Relaxed surfaces of NdBCu2S4 (P3121)

Miller indices refer to the conventional cell with roughly a = 5.8 Å, c = 14.4 Å. A slab's termination, or an adsorbate's site, needn't be the most stable one. Unless it was free, the lattice is the bulk crystal's, which may come from another functional.

A (10-11) slab (9 B, 18 Cu, 9 Nd and 36 S atoms), relaxed in r2SCAN with the first 27 atoms held:
72
Lattice="5.7924 0 0 2.8962 15.237 0 0 0 29.4245" pbc="T T F"
S 4.482 2.887 12.096
Cu 4.449 0.596 12.191
Cu 2.122 5.568 12.497
S 3.975 9.184 12.934
S 5.729 12.728 13.006
S 4.27 5.707 13.209
B 2.065 9.196 13.171
B 4.559 14.198 13.39
B 4.961 3.964 13.609
S 7.167 7.452 13.571
S 2.832 0.432 13.773
S 1.078 3.975 13.845
Cu 5.018 7.591 14.283
Cu 7.346 12.564 14.588
S 7.378 10.272 14.683
Cu 2.118 2.297 14.9
S 3.414 13.773 14.877
S 4.196 3.3 15.245
Nd 4.482 11.03 15.194
Nd 2.621 5.754 15.758
Nd 4.482 0.478 16.322
S 4.196 8.208 16.271
Cu 2.118 9.211 16.616
S 6.31 12.972 16.639
S 1.586 1.236 16.833
Cu 4.449 14.181 16.928
Cu 5.018 3.917 17.233
Cu 5.042 7.123 8.167
S 6.785 10.914 8.205
S 2.72 14.278 8.251
S 1.433 7.259 8.454
S 3.927 5.394 8.903
S 4.235 9.062 8.895
B 5.186 10.613 8.947
S 5.931 2.071 8.996
B 5.002 0.524 9.054
B 2.23 5.855 9.267
Cu 2.068 9.262 9.427
Cu 4.476 14.213 9.74
S 3.412 0.304 10.043
S 4.402 11.919 9.988
Cu 4.994 3.833 10.089
Nd 7.307 12.719 10.325
S 1.28 4.942 10.545
Nd 5.526 7.404 11.012
Nd 1.577 2.122 11.502
S 7.084 9.827 11.52
Cu 5.022 10.874 11.925
S 3.436 14.629 11.882
S 6.907 7.529 17.716
S 2.869 11.099 17.735
S 1.391 4.05 17.943
B 4.996 7.575 17.909
B 7.459 12.564 18.099
S 4.245 5.833 18.338
B 2.009 2.26 18.392
S 2.783 14.069 18.495
S 3.928 2.261 18.609
Cu 2.087 5.979 19.211
Cu 4.399 10.99 19.425
S 4.599 8.66 19.499
S 6.302 12.086 19.577
Cu 4.905 0.606 19.853
Nd 7.606 9.595 19.872
S 1.261 1.647 20.085
Nd 5.615 4.033 20.183
Cu 5.702 7.302 20.753
Nd 4.559 14.007 20.812
S 1.409 5.966 21.393
Cu 7.606 12.765 21.371
S 3.48 11.346 21.522
S 7.072 14.856 21.776

A (10-12) slab (9 B, 18 Cu, 9 Nd and 36 S atoms), relaxed in r2SCAN:
72
Lattice="5.7924 0 0 0 17.5402 0 0 0 27.3343" pbc="T T F"
S 1.008 8.891 7.826
S 4.32 6.889 7.93
S 0.661 14.835 8.065
S 1.434 3.458 8.273
Cu 5.671 2.053 8.426
B 5.169 8.431 8.434
S 2.613 12.364 8.63
Cu 2.343 7.318 8.825
Nd 1.737 17.225 8.93
Cu 4.693 15.583 9.129
S 4.585 0.378 9.233
B 1.616 13.766 9.37
S 4.35 9.544 9.687
Nd 5.479 5.088 9.782
Cu 4.275 11.927 10.124
Nd 1.439 10.36 10.245
S 2.877 15.038 10.27
Cu 2.026 2.888 10.384
S 0.371 13.058 10.722
S 1.284 7.187 10.782
B 4.944 0.996 11.091
S 4.21 2.767 11.19
S 1.059 0.953 11.357
Cu 4.98 8.099 11.359
Cu 2.105 16.543 11.853
S 3.929 6.201 12.023
S 1.356 4.326 12.132
B 2.014 6.139 12.219
S 3.319 11.668 12.287
S 4.167 17.435 12.443
Nd 4.429 14.321 12.74
Cu 4.982 4.255 12.801
Cu 1.419 12.747 12.803
S 5.649 9.592 12.938
S 1.511 15.001 13.387
Nd 2.61 2.129 13.667
B 4.441 10.899 13.667
S 1.511 6.797 13.947
S 5.649 12.206 14.396
Cu 4.982 0.004 14.533
Cu 1.419 9.051 14.531
Nd 4.429 7.477 14.594
S 4.167 4.363 14.891
S 3.319 10.13 15.047
B 2.014 15.66 15.115
S 1.356 17.473 15.202
S 3.929 15.597 15.311
Cu 2.105 5.255 15.481
S 1.059 3.305 15.977
Cu 4.98 13.7 15.976
S 4.21 1.492 16.144
B 4.944 3.262 16.243
S 0.371 8.74 16.612
S 1.284 14.611 16.552
Cu 2.026 1.37 16.951
S 2.877 6.76 17.064
Nd 1.439 11.438 17.089
Cu 4.275 9.872 17.21
S 4.35 12.254 17.647
Nd 5.479 16.71 17.552
B 1.616 8.032 17.964
S 4.585 3.88 18.101
Cu 4.693 6.216 18.205
Nd 1.737 4.574 18.405
Cu 2.343 14.48 18.509
S 2.613 9.435 18.704
Cu 5.671 2.206 18.908
B 5.169 13.367 18.9
S 1.434 0.8 19.061
S 0.661 6.964 19.27
S 4.32 14.91 19.404
S 1.008 12.907 19.508

A (10-11) slab (9 B, 18 Cu, 9 Nd and 36 S atoms), relaxed in r2SCAN with the first 31 atoms held:
72
Lattice="5.7924 0 0 2.8962 15.237 0 0 0 30.0422" pbc="T T F"
Cu 2.122 9.243 12.191
Cu 4.449 14.215 12.497
S 4.482 11.924 12.592
S 3.414 0.188 12.785
Cu 5.014 3.948 12.809
Nd 7.378 12.681 13.102
S 1.3 4.951 13.154
Nd 5.517 7.405 13.667
Nd 1.586 2.13 14.231
S 7.092 9.86 14.18
Cu 5.014 10.863 14.524
S 3.414 14.623 14.548
S 4.482 2.887 14.741
Cu 4.449 0.596 14.836
Cu 2.122 5.568 15.142
S 3.975 9.184 15.58
S 5.729 12.728 15.652
B 2.065 9.196 15.816
S 4.27 5.707 15.854
B 4.559 14.198 16.035
S 7.167 7.452 16.216
B 4.961 3.964 16.254
S 2.832 0.432 16.418
S 1.078 3.975 16.49
Cu 5.018 7.591 16.928
Cu 7.346 12.564 17.233
S 7.378 10.272 17.328
Cu 2.118 2.297 17.545
S 3.414 13.773 17.522
Nd 4.482 11.03 17.839
S 4.196 3.3 17.89
S 7.045 13.593 7.717
S 0.597 1.877 7.968
Cu 4.737 0.435 8.092
S 4.367 6.774 8.365
Nd 4.599 14.523 8.691
Nd 2.849 8.845 9.223
S 4.135 11.426 9.358
Nd 4.747 3.967 9.468
Cu 7.812 12.565 9.599
S 3.453 1.25 9.877
S 1.783 4.568 9.931
Cu 1.477 2.288 10.058
Cu 5.069 7.197 10.428
S 6.855 10.879 10.828
B 4.931 10.872 11.021
S 2.764 14.351 10.966
S 1.402 7.332 11.181
B 4.576 0.674 11.324
B 2.131 5.572 11.5
S 4.314 9.102 11.563
S 5.792 2.084 11.751
S 4.012 5.662 11.854
Nd 2.625 5.796 18.297
Nd 4.491 0.488 18.725
S 4.171 8.248 18.874
Cu 2.09 9.312 19.319
S 6.376 12.933 19.401
S 1.549 1.215 19.471
Cu 4.467 14.173 19.667
Cu 4.931 3.886 19.954
B 5.107 7.325 20.145
S 3.056 11.074 20.413
B 7.909 12.598 20.415
B 2.208 2.547 20.541
S 1.286 4.091 20.545
S 6.793 7.796 20.545
S 4.301 5.899 20.926
Cu 2.121 6.043 21.184
S 3.788 2.412 21.422
S 2.885 13.94 21.393
Cu 4.551 0.432 21.574

A (10-10) slab (9 B, 18 Cu, 9 Nd and 36 S atoms), relaxed in r2SCAN with the first 24 atoms held:
72
Lattice="5.7924 0 0 0 14.3876 0 0 0 29.6766" pbc="T T F"
S 3.975 11.901 12.776
B 2.065 11.99 12.996
S 3.414 2.486 13.1
Cu 1.553 1.249 13.226
Cu 2.122 8.343 13.554
Nd 1.586 4.796 13.825
S 1.374 10.475 13.947
S 4.482 5.679 14.058
S 1.586 13.504 14.07
S 4.27 8.708 14.18
Nd 4.482 0 14.302
Cu 5.018 10.841 14.574
Cu 4.449 3.547 14.902
S 0.518 2.31 15.028
B 4.961 7.194 15.132
S 1.078 7.282 15.351
S 4.196 12.078 16.248
Cu 2.118 13.139 16.244
S 2.832 3.913 16.45
B 1.663 2.398 16.572
Nd 2.621 9.592 16.572
S 2.832 0.883 16.694
Cu 2.118 6.045 16.9
S 4.196 7.105 16.896
S 1.029 12.192 7.784
S 0.634 2.491 7.898
Cu 4.705 1.337 8.503
B 5.185 12.077 8.494
S 1.725 5.637 8.88
Cu 5.116 8.546 8.85
Nd 4.709 4.631 8.973
S 4.271 10.583 8.954
S 4.274 13.619 9.011
S 1.465 8.708 9.234
Nd 1.484 0.084 9.399
Cu 2.113 10.893 9.448
Cu 1.548 3.544 9.795
S 3.374 2.315 10.041
B 2.126 7.119 10.05
S 4.058 7.179 10.212
S 1.281 12.083 11.224
Cu 4.978 13.151 11.203
S 5.765 3.886 11.448
B 4.553 2.4 11.573
Nd 5.612 9.561 11.569
S 5.697 0.875 11.715
Cu 5.094 6.077 11.888
S 1.42 7.002 11.873
S 1.082 11.9 17.782
B 4.97 12 17.997
S 0.565 2.463 18.172
Cu 4.458 1.244 18.259
Cu 5 8.324 18.542
Nd 4.468 4.756 18.836
S 4.231 10.478 18.905
S 1.564 5.677 19.098
S 1.377 8.702 19.085
S 4.513 13.486 19.115
Nd 1.68 14.354 19.371
Cu 2.089 10.891 19.618
Cu 1.628 3.604 20.012
S 3.471 2.261 20.201
B 1.989 7.223 20.192
S 3.912 7.329 20.358
Cu 5.468 13.172 21.113
B 5.018 2.306 21.239
Nd 5.647 9.565 21.232
Cu 5.206 6.008 21.53
S 1.379 11.826 21.545
S 0.015 3.898 21.644
S 0.175 0.871 21.789
S 1.268 7.288 21.956

A (11-22) slab (12 B, 24 Cu, 12 Nd and 48 S atoms), relaxed in r2SCAN with the first 38 atoms held:
96
Lattice="10.0328 0 0 0 15.5099 0 0 0 26.4654" pbc="T T F"
S 2.514 14.655 11.28
S 6.237 0.822 11.408
B 3.576 5.902 11.395
S 9.709 0.575 11.548
S 2.502 7.486 11.516
S 1.544 10.847 11.718
Nd 7.286 8.305 11.846
S 8.488 11.011 11.784
S 5.139 12.551 11.777
Cu 0.328 6.948 11.873
Cu 4.688 14.796 11.91
S 2.392 2.035 12.215
B 1.44 0.372 12.29
Cu 3.346 9.476 12.282
Cu 8.035 1.416 12.772
B 0 10.501 12.813
S 7.641 3.673 12.875
S 3.796 5.107 13.133
Cu 6.686 11.608 13.14
S 9.911 8.659 13.332
S 0.324 5.188 13.405
Nd 2.747 12.754 13.637
Nd 5.016 2.388 13.702
Cu 1.998 3.734 13.705
S 7.53 13.574 13.967
B 8.592 4.821 14.081
S 1.221 15.25 14.095
S 7.519 6.404 14.203
S 4.693 15.004 14.234
S 6.561 9.765 14.405
Nd 2.27 7.224 14.532
S 3.472 9.929 14.47
S 0.122 11.469 14.463
Cu 5.345 5.866 14.559
Cu 9.705 13.714 14.597
S 7.408 0.953 14.902
Cu 8.363 8.395 14.969
B 6.457 14.8 14.977
S 4.075 7.227 7.626
S 0.538 7.67 8.103
S 7.423 0.412 8.448
Cu 6.612 13.975 8.397
S 1.036 1.964 8.568
Cu 2.249 6.356 8.609
Nd 2.365 15.052 8.627
S 4.59 1.736 8.728
Nd 4.931 4.664 8.66
S 7.675 8.579 8.801
S 6.454 11.923 8.885
S 3.392 12.067 9.01
S 0.003 13.58 8.974
B 9.073 7.457 9.088
Cu 9.585 0.337 9.215
Cu 5.48 7.948 9.226
Nd 2.608 9.325 9.254
S 7.303 3.248 9.38
B 6.345 1.543 9.551
Cu 8.065 10.587 9.677
Cu 2.848 2.409 9.98
S 2.594 4.755 10.148
B 4.97 11.645 10.068
S 8.895 6.164 10.384
Cu 1.564 12.654 10.367
S 4.982 9.749 10.653
Nd 9.998 3.327 10.856
S 5.387 6.302 10.861
Cu 7.01 4.769 11.013
Nd 7.888 13.827 10.979
Cu 3.041 0.28 15.552
S 2.655 2.597 15.569
B 5.05 9.506 15.562
S 8.799 4.043 15.837
Cu 1.662 10.478 15.844
S 4.893 7.598 16.064
S 5.34 4.05 16.231
Nd 7.689 11.712 16.184
Nd 9.987 1.306 16.403
B 3.512 3.93 16.462
Cu 7.06 2.514 16.614
S 2.501 12.506 16.619
Cu 4.687 12.6 16.813
S 6.26 14.152 16.792
Nd 7.297 6.189 17.012
S 9.657 13.789 17.02
Cu 0.33 5.017 17.085
S 1.442 8.627 17.145
S 5.306 10.486 17.145
B 1.467 13.926 17.124
S 8.329 8.87 17.195
Cu 3.129 7.213 17.342
S 2.522 5.09 17.414
B 9.846 7.967 17.654
S 2.186 15.481 17.656
Cu 7.976 15.176 17.855
S 8.239 1.769 18.407
S 9.578 6.466 18.648

A (10-14) slab (12 B, 24 Cu, 12 Nd and 48 S atoms), relaxed in r2SCAN:
96
Lattice="5.7924 0 0 0 24.6907 0 0 0 27.9533" pbc="T T F"
S 4.557 13.994 8.163
S 2.586 16.898 8.241
S 4.985 5.105 8.383
S 0.657 19.444 8.502
S 1.531 7.981 8.769
Nd 1.415 14.551 9.182
S 3.779 10.113 9.285
Cu 4.313 15.883 9.417
B 1.597 17.994 9.389
Cu 5.495 6.95 9.537
Cu 4.346 12.245 9.484
S 4.069 1.288 9.749
Nd 2.656 5.566 9.731
Cu 5.022 3.398 9.823
B 2.21 9.349 9.755
Cu 4.682 19.759 9.75
Nd 1.72 21.394 10.142
B 2.345 1.303 10.245
Cu 5.069 24.085 10.222
S 1.427 2.858 10.436
S 0.342 16.894 10.432
S 1.468 24.426 10.649
S 2.873 18.884 10.655
S 4.616 21.942 10.657
S 5.622 12.837 11.307
S 1.404 9.8 11.356
S 4.22 7.276 11.46
S 3.336 15.071 11.46
S 4.281 4.109 11.899
Nd 4.332 10.266 12.117
S 1.06 5.896 12.335
Cu 1.415 15.87 12.273
Cu 2.104 7.882 12.385
Nd 5.53 1.601 12.524
Cu 2.127 3.854 12.47
B 4.929 5.823 12.517
B 4.453 13.839 12.461
Cu 1.419 11.799 12.566
B 4.976 21.929 12.592
Cu 2.128 19.74 12.659
Cu 2.113 23.798 12.721
Nd 4.427 17.375 12.759
S 1.076 21.739 12.88
S 4.306 23.601 13.261
S 3.295 12.666 13.459
S 4.165 20.461 13.519
S 5.665 14.827 13.595
S 1.531 17.776 13.587
S 1.269 3.178 14.434
S 4.427 5.863 14.366
S 2.769 8.812 14.358
S 0.399 10.973 14.494
S 1.409 0.038 14.693
S 3.972 1.9 15.074
Nd 1.531 6.264 15.195
Cu 5.01 24.531 15.233
Cu 5.024 3.899 15.294
B 2.08 1.71 15.361
Cu 4.315 11.84 15.388
B 2.033 17.816 15.436
Nd 2.634 22.038 15.429
B 1.557 9.8 15.492
Cu 5.023 19.785 15.484
Cu 5 15.757 15.568
S 3.957 17.743 15.618
Cu 4.312 7.769 15.68
Nd 1.435 13.373 15.836
S 1.384 19.53 16.055
S 0.44 8.568 16.493
S 1.324 16.363 16.493
S 2.725 10.802 16.646
S 4.3 13.839 16.597
S 1.719 1.697 17.296
S 5.769 4.755 17.298
S 4.364 23.904 17.304
S 3.238 6.745 17.521
S 4.324 20.781 17.517
B 5.241 22.336 17.709
Cu 2.173 24.245 17.732
Nd 4.616 2.245 17.811
Cu 2.126 20.241 18.13
Cu 1.786 3.88 18.203
B 5.106 14.29 18.199
Nd 5.553 18.073 18.222
S 1.173 22.351 18.204
Cu 2.598 16.689 18.417
Cu 1.416 7.757 18.536
Cu 1.45 11.394 18.469
B 4.493 5.645 18.564
S 0.883 13.526 18.668
Nd 4.311 9.088 18.772
S 4.427 15.658 19.184
S 3.554 4.195 19.451
S 2.089 18.534 19.57
S 5.482 6.741 19.713
S 1.661 9.645 19.791

A (11-21) slab (12 B, 24 Cu, 12 Nd and 48 S atoms), relaxed in r2SCAN with the first 41 atoms held:
96
Lattice="10.0328 0 0 5.0164 14.6762 0 0 0 28.205" pbc="T T F"
S 4.894 9.139 11.927
S 7.408 2.421 12.042
Cu 14.721 14.34 12.245
B 6.457 0.8 12.42
S 2.625 4.153 12.391
S 8.812 5.61 12.382
S 5.139 12.108 12.525
S 5.34 5.739 12.634
Cu 3.018 1.915 12.702
S 11.577 10.422 12.779
S 8.488 10.595 12.814
Cu 7.014 4.364 13.195
S 2.502 7.081 13.196
Nd 10.033 3.041 13.439
B 3.576 5.502 13.366
Nd 7.286 7.947 13.37
Cu 10.361 6.618 13.645
Cu 3.346 9.178 13.585
B 10.033 10.283 13.919
Cu 6.686 11.431 14.038
S 6.237 0.51 14.31
Nd 12.779 12.649 14.317
S 9.709 0.293 14.492
S 7.53 13.515 14.491
S 9.911 8.567 14.767
S 2.392 1.85 14.881
Cu 9.705 13.768 15.085
S 7.641 3.582 15.23
S 3.796 5.038 15.221
B 1.44 0.229 15.259
S 10.155 11.537 15.364
Cu 8.035 1.344 15.542
S 10.356 5.168 15.473
S 6.561 9.85 15.618
S 3.472 10.024 15.653
Cu 1.998 3.793 16.035
S 7.519 6.51 16.035
B 8.592 4.93 16.206
Nd 12.303 7.376 16.209
Nd 5.016 2.47 16.278
Cu 8.363 8.607 16.424
Nd 9.99 4.12 8.264
S 6.062 1.687 8.507
S 2.413 0.118 8.627
S 9.593 1.42 8.703
Cu 6.609 12.87 8.955
S 2.313 3.083 9.09
Nd 12.376 13.986 9.064
Cu 4.565 0.226 9.433
S 3.864 6.249 9.379
B 1.345 1.426 9.508
S 7.65 4.76 9.47
S 10.015 12.607 9.59
Cu 7.87 2.451 9.792
S 10.395 6.426 9.75
S 6.453 10.947 9.833
S 13.395 11.099 9.898
Cu 2.091 5.047 10.323
S 7.561 7.664 10.327
Nd 4.973 3.663 10.434
B 8.63 6.112 10.518
Nd 12.566 8.341 10.627
Cu 5.372 7.166 10.783
Cu 8.065 9.73 10.858
B 4.936 10.88 11.018
Cu 11.561 11.906 11.107
S 1.182 1.123 11.423
Nd 7.898 13.219 11.495
S 4.678 0.882 11.68
S 12.515 14.028 11.771
Cu 5.31 6.119 16.452
B 5.054 9.82 16.798
Cu 11.691 10.803 16.887
Nd 7.698 12.054 16.987
S 6.274 14.599 17.17
S 12.581 12.91 17.315
Cu 4.73 13.061 17.489
S 9.762 14.239 17.503
S 4.91 8.063 17.64
B 11.59 14.39 17.597
S 7.494 1.253 17.812
Cu 3.131 0.927 18.011
S 8.771 4.502 18.103
S 2.555 3.027 18.156
S 5.334 11.056 18.198
Cu 6.881 3.243 18.47
S 8.35 9.51 18.519
B 3.456 4.508 18.649
S 5.28 4.715 18.563
S 11.485 9.328 18.589
Nd 7.311 6.866 18.801
Cu 3.157 8.002 18.96
Cu 10.29 5.75 19.097
S 2.446 5.918 19.142
B 9.865 8.729 19.173
S 9.572 7.431 20.425

A (01-13) slab (9 B, 18 Cu, 9 Nd and 36 S atoms), relaxed in r2SCAN with the first 31 atoms held:
72
Lattice="5.7924 0 0 -2.8962 20.8202 0 0 0 28.0942" pbc="T T F"
S 1.3 18.99 11.934
Nd 1.586 8.581 12.057
B 4.559 5.283 12.222
Nd 1.586 1.985 12.387
S -1.596 12.396 12.509
Cu -0.775 14.461 12.772
S 4.482 1.207 12.864
S 1.374 15.167 12.941
S -1.818 19.984 13.129
S 3.414 6.46 13.225
B 2.065 20.204 13.217
Cu 2.118 11.666 13.279
S -0.064 4.325 13.401
Cu 4.449 8.496 13.704
Nd -0.275 17.506 13.955
Cu 1.553 5.696 14.206
S 2.832 9.867 14.509
Cu 5.014 2.526 14.631
S 0.518 7.732 14.685
B 2.065 14.808 14.693
S -1.818 15.028 14.781
S 1.586 12.985 15.046
S 1.374 19.845 14.969
Cu -0.775 20.551 15.138
S 1.3 1.796 15.401
Nd -1.31 12.207 15.524
B 1.663 8.909 15.688
Nd 4.482 5.611 15.853
S 1.3 16.022 15.976
Cu 2.122 18.087 16.239
S 1.586 4.833 16.331
S 4.269 7.479 7.786
S 1.865 5.539 8.087
B 2.567 7.223 8.338
Nd 4.744 4.915 8.859
S 1.629 8.599 9.112
S -1.478 11.89 9.397
Cu 2.492 10.588 9.65
S 0.671 2.597 9.665
Cu -0.526 8.095 9.716
Cu 1.525 4.687 10.254
Nd 2.745 13.8 10.764
Cu 4.735 2.268 10.932
S -0.009 6.215 11.064
B -0.843 11.279 11.095
S -1.494 16.193 11.146
S 3.4 4.07 11.252
S 1.09 11.461 11.254
S -1.27 9.41 11.45
Cu -1.497 18.393 11.569
Cu 2.321 17.004 12.017
S 3.961 2.733 16.607
Cu -0.65 14.954 16.621
S 0.543 10.127 16.695
S -1.557 18.876 16.65
B 2.04 2.968 16.761
S 2.849 7.968 16.852
Nd 5.677 0.364 17.175
Cu 1.616 12.243 17.203
Cu 4.434 9.351 17.705
Cu 2.277 6.077 18.123
Cu -0.443 3.536 18.245
S 3.529 11.475 18.21
S 0.081 13.649 18.19
S 1.433 2.37 18.469
S 4.387 5.451 18.755
B -0.697 12.201 18.989
Nd 1.559 9.293 19.286
B -0.473 6.818 19.535
S 4.589 8.457 19.848
S 1.242 6.589 20.053
S 0.164 11.487 20.366
